Relaxed crystal structures

Sc2HfC2Br (P63/mmc), relaxed in r2SCAN:
{"group": "P6_3/mmc", "cell": {"a": 3.394, "c": 18.417}, "sites": [["Hf", "2a", 0, 0, 0], ["Sc", "4f", "1/3", "2/3", 0.133], ["C", "4f", "1/3", "2/3", 0.5744], ["Br", "2b", 0, 0, 0.25]]}

Sc2HfC2I (P63/mmc), relaxed in r2SCAN:
{"group": "P6_3/mmc", "cell": {"a": 3.461, "c": 19.049}, "sites": [["Hf", "2a", 0, 0, 0], ["Sc", "4f", "1/3", "2/3", 0.1273], ["C", "4f", "1/3", "2/3", 0.5712], ["I", "2b", 0, 0, 0.25]]}

Sc4Hf2C4IBr (Pmma), relaxed in r2SCAN:
{"group": "Pmma", "cell": {"a": 18.787, "b": 3.431, "c": 5.931}, "sites": [["Hf", "2a", 0, 0, 0], ["Hf", "2d", 0, 0.5, 0.5], ["Sc", "4i", 0.1301, 0, 0.3354], ["Sc", "4j", 0.1292, 0.5, 0.8313], ["C", "4i", 0.0724, 0, 0.6662], ["C", "4j", 0.0729, 0.5, 0.1671], ["I", "2e", 0.25, 0, -0.0017], ["Br", "2f", 0.25, 0.5, 0.499]]}

Sc2TaC2Br (P63/mmc), relaxed in r2SCAN:
{"group": "P6_3/mmc", "cell": {"a": 3.333, "c": 18.108}, "sites": [["Ta", "2a", 0, 0, 0], ["Sc", "4f", "1/3", "2/3", 0.1308], ["C", "4f", "1/3", "2/3", 0.5699], ["Br", "2b", 0, 0, 0.25]]}

Sc2TaC2Br (P-6m2), relaxed in r2SCAN:
{"group": "P-6m2", "cell": {"a": 3.327, "c": 9.085}, "sites": [["Ta", "1a", 0, 0, 0], ["C", "2h", "1/3", "2/3", 0.1439], ["Sc", "2i", "2/3", "1/3", 0.2611], ["Br", "1b", 0, 0, 0.5]]}

Sc2WC2Br (P-6m2), relaxed in r2SCAN:
{"group": "P-6m2", "cell": {"a": 3.247, "c": 9.192}, "sites": [["W", "1a", 0, 0, 0], ["C", "2h", "1/3", "2/3", 0.1354], ["Sc", "2i", "2/3", "1/3", 0.2628], ["Br", "1b", 0, 0, 0.5]]}

Sc2WC2Br (P63/mmc), relaxed in r2SCAN:
{"group": "P6_3/mmc", "cell": {"a": 3.319, "c": 17.83}, "sites": [["W", "2a", 0, 0, 0], ["Sc", "4f", "1/3", "2/3", 0.1276], ["C", "4f", "1/3", "2/3", 0.5677], ["Br", "2b", 0, 0, 0.25]]}

Sc3TaC2NBr (P63mc), relaxed in r2SCAN:
{"group": "P6_3mc", "cell": {"a": 3.305, "c": 23.486}, "sites": [["Br", "2b", "1/3", "2/3", 0], ["Sc", "2b", "1/3", "2/3", 0.5968], ["C", "2a", 0, 0, 0.1413], ["Ta", "2b", "1/3", "2/3", 0.1982], ["C", "2a", 0, 0, 0.2513], ["Sc", "2b", "1/3", "2/3", 0.8024], ["N", "2b", "1/3", "2/3", 0.3697], ["Sc", "2a", 0, 0, 0.4074]]}

Sc2TaC2Br (P-3m1), relaxed in r2SCAN:
{"group": "P-3m1", "cell": {"a": 3.339, "c": 9.096}, "sites": [["Ta", "1a", 0, 0, 0], ["C", "2d", "1/3", "2/3", 0.1395], ["Sc", "2d", "1/3", "2/3", 0.7409], ["Br", "1b", 0, 0, 0.5]]}

Sc2TaC2Br (R-3m), relaxed in r2SCAN:
{"group": "R-3m", "cell": {"a": 3.333, "c": 60.422}, "sites": [["Ta", "6c", 0, 0, 0.3552], ["C", "6c", 0, 0, 0.7035], ["Sc", "6c", 0, 0, 0.0648], ["C", "6c", 0, 0, 0.4187], ["Sc", "6c", 0, 0, 0.7725], ["Br", "6c", 0, 0, 0.137]]}
